Relaxed surfaces of Au11NiTl5GeP8As4 (Pm)

Miller indices refer to the conventional cell with roughly a = 5.9 Å, b = 11.2 Å, c = 9.8 Å, beta = 106.0°. A slab's termination, or an adsorbate's site, needn't be the most stable one. Unless it was free, the lattice is the bulk crystal's, which may come from another functional.

A (001) slab (4 As, 11 Au, 1 Ge, 1 Ni, 8 P and 5 Tl atoms), relaxed in r2SCAN with the first 11 atoms held:
30
Lattice="6.0086 0 0 0 11.3312 0 0 0 23.6634" pbc="T T F"
Tl 1.609 0 10.33
Au 4.381 0 11.158
P 4.585 2.347 11.281
P 4.585 8.985 11.281
Au 0.824 2.81 11.891
Au 0.824 8.522 11.891
P 3.045 3.321 12.544
P 3.045 8.011 12.544
Au 3.273 5.666 12.559
Tl 0.167 5.666 12.908
Tl 0.553 0 13.534
Tl 2.861 0 7.338
As 5.698 2.539 7.933
As 5.698 8.792 7.933
Au 5.623 0 8.25
Au 1.866 3.19 8.957
Au 1.866 8.141 8.957
P 4.187 3.511 9.454
Ge 0.597 5.666 9.502
P 4.187 7.82 9.454
Ni 4.413 5.666 9.847
Au 3.436 0 14.202
P 3.542 2.362 14.451
P 3.542 8.969 14.451
Au 5.807 2.843 14.937
Au 5.807 8.488 14.937
Au 2.106 5.666 15.557
As 2.003 3.195 15.979
As 2.003 8.136 15.979
Tl 4.983 5.666 16.11

A (001) slab (4 As, 11 Au, 1 Ge, 1 Ni, 8 P and 5 Tl atoms), relaxed in r2SCAN with the first 14 atoms held:
30
Lattice="6.0086 0 0 0 11.3312 0 0 0 23.6634" pbc="T T F"
Tl 2.861 0 6.088
As 5.698 2.539 6.683
As 5.698 8.792 6.683
Au 5.623 0 7
Au 1.866 3.19 7.707
Au 1.866 8.141 7.707
P 4.187 3.511 8.204
P 4.187 7.82 8.204
Ge 0.597 5.666 8.252
Ni 4.413 5.666 8.597
Tl 1.609 0 9.08
Au 4.381 0 9.908
P 4.585 2.347 10.031
P 4.585 8.985 10.031
Au 0.824 2.743 10.695
Au 0.824 8.588 10.695
P 3.051 3.278 11.327
Tl 0.126 5.666 11.265
Au 3.222 5.666 11.328
P 3.051 8.053 11.327
Tl 0.596 0 12.781
Au 3.502 0 12.982
P 3.602 2.362 13.234
P 3.602 8.969 13.234
Au 5.878 2.83 13.719
Au 5.878 8.501 13.719
Au 2.146 5.666 14.301
Tl 5.075 5.666 14.5
As 2.071 3.196 14.769
As 2.071 8.135 14.769

A (001) slab (4 As, 11 Au, 1 Ge, 1 Ni, 8 P and 5 Tl atoms), relaxed in r2SCAN with the first 16 atoms held:
30
Lattice="6.0086 0 0 0 11.3312 0 0 0 23.6634" pbc="T T F"
Tl 4.983 5.666 6.303
As 2.003 3.195 6.434
As 2.003 8.136 6.434
Au 2.106 5.666 6.856
Au 5.807 2.843 7.476
Au 5.807 8.488 7.476
P 3.542 2.362 7.962
P 3.542 8.969 7.962
Au 3.436 0 8.212
Tl 0.553 0 8.879
Tl 0.167 5.666 9.505
P 3.045 3.321 9.869
Au 3.273 5.666 9.855
P 3.045 8.011 9.869
Au 0.824 2.81 10.522
Au 0.824 8.522 10.522
P 4.578 2.379 11.181
P 4.578 8.952 11.181
Au 4.359 0 11.304
Tl 1.496 0 11.96
Ni 4.402 5.666 12.607
Ge 0.59 5.666 12.926
P 4.173 3.524 13.005
P 4.173 7.808 13.005
Au 1.851 3.209 13.477
Au 1.851 8.122 13.477
Au 5.646 0 14.177
As 5.697 2.539 14.506
As 5.697 8.792 14.506
Tl 2.84 0 14.92

A (001) slab with H added as an adsorbate (4 As, 11 Au, 1 Ge, 1 H, 1 Ni, 8 P and 5 Tl atoms), relaxed in r2SCAN with the first 16 atoms held:
31
Lattice="6.0086 0 0 0 11.3312 0 0 0 23.6634" pbc="T T F"
Tl 4.983 5.666 6.303
As 2.003 3.195 6.434
As 2.003 8.136 6.434
Au 2.106 5.666 6.856
Au 5.807 2.843 7.476
Au 5.807 8.488 7.476
P 3.542 2.362 7.962
P 3.542 8.969 7.962
Au 3.436 0 8.212
Tl 0.553 0 8.879
Tl 0.167 5.666 9.505
P 3.045 3.321 9.869
Au 3.273 5.666 9.855
P 3.045 8.011 9.869
Au 0.824 2.81 10.522
Au 0.824 8.522 10.522
P 4.577 2.375 11.172
P 4.58 8.937 11.18
Au 4.385 11.318 11.268
Tl 1.62 0.327 12.16
Ni 4.302 5.612 12.638
P 4.11 3.47 13.017
P 4.127 7.76 12.986
Ge 0.448 5.581 13.394
Au 1.78 3.184 13.467
Au 1.805 8.051 13.452
Au 5.539 11.282 14.093
As 5.628 2.456 14.502
As 5.639 8.752 14.491
H 0.036 5.604 14.912
Tl 2.864 10.363 15.092

A (001) slab with H added as an adsorbate (4 As, 11 Au, 1 Ge, 1 H, 1 Ni, 8 P and 5 Tl atoms), relaxed in r2SCAN with the first 16 atoms held:
31
Lattice="6.0086 0 0 0 11.3312 0 0 0 23.6634" pbc="T T F"
Tl 4.983 5.666 6.303
As 2.003 3.195 6.434
As 2.003 8.136 6.434
Au 2.106 5.666 6.856
Au 5.807 2.843 7.476
Au 5.807 8.488 7.476
P 3.542 2.362 7.962
P 3.542 8.969 7.962
Au 3.436 0 8.212
Tl 0.553 0 8.879
Tl 0.167 5.666 9.505
P 3.045 3.321 9.869
Au 3.273 5.666 9.855
P 3.045 8.011 9.869
Au 0.824 2.81 10.522
Au 0.824 8.522 10.522
P 4.572 2.358 11.158
P 4.577 8.947 11.17
Au 4.359 11.314 11.256
Tl 1.574 0.316 12.11
Ni 4.422 5.609 12.846
P 4.133 3.445 13.006
P 4.159 7.78 12.981
Ge 0.637 5.58 13.099
Au 1.803 3.173 13.501
Au 1.835 8.041 13.489
Au 5.576 11.282 14.134
H 5.335 5.61 14.226
As 5.641 2.451 14.507
As 5.662 8.754 14.497
Tl 2.878 10.436 15.024

A (001) slab (4 As, 11 Au, 1 Ge, 1 Ni, 8 P and 5 Tl atoms), relaxed in r2SCAN with the first 16 atoms held:
30
Lattice="6.0086 0 0 0 11.3312 0 0 0 23.6634" pbc="T T F"
Tl 4.983 5.666 6.303
As 2.003 3.195 6.434
As 2.003 8.136 6.434
Au 2.106 5.666 6.856
Au 5.807 2.843 7.476
Au 5.807 8.488 7.476
P 3.542 2.362 7.962
P 3.542 8.969 7.962
Au 3.436 0 8.212
Tl 0.553 0 8.879
Tl 0.167 5.666 9.505
P 3.045 3.321 9.869
Au 3.273 5.666 9.855
P 3.045 8.011 9.869
Au 0.824 2.81 10.522
Au 0.824 8.522 10.522
P 4.573 2.356 11.171
P 4.58 8.933 11.185
Au 4.362 11.306 11.291
Tl 1.566 0.336 12.102
Ni 4.388 5.587 12.577
Ge 0.583 5.548 12.86
P 4.159 3.46 13.015
P 4.178 7.719 12.971
Au 1.827 3.175 13.481
Au 1.852 7.97 13.459
Au 5.585 11.236 14.139
As 5.676 2.432 14.492
As 5.69 8.686 14.488
Tl 2.878 10.384 14.967
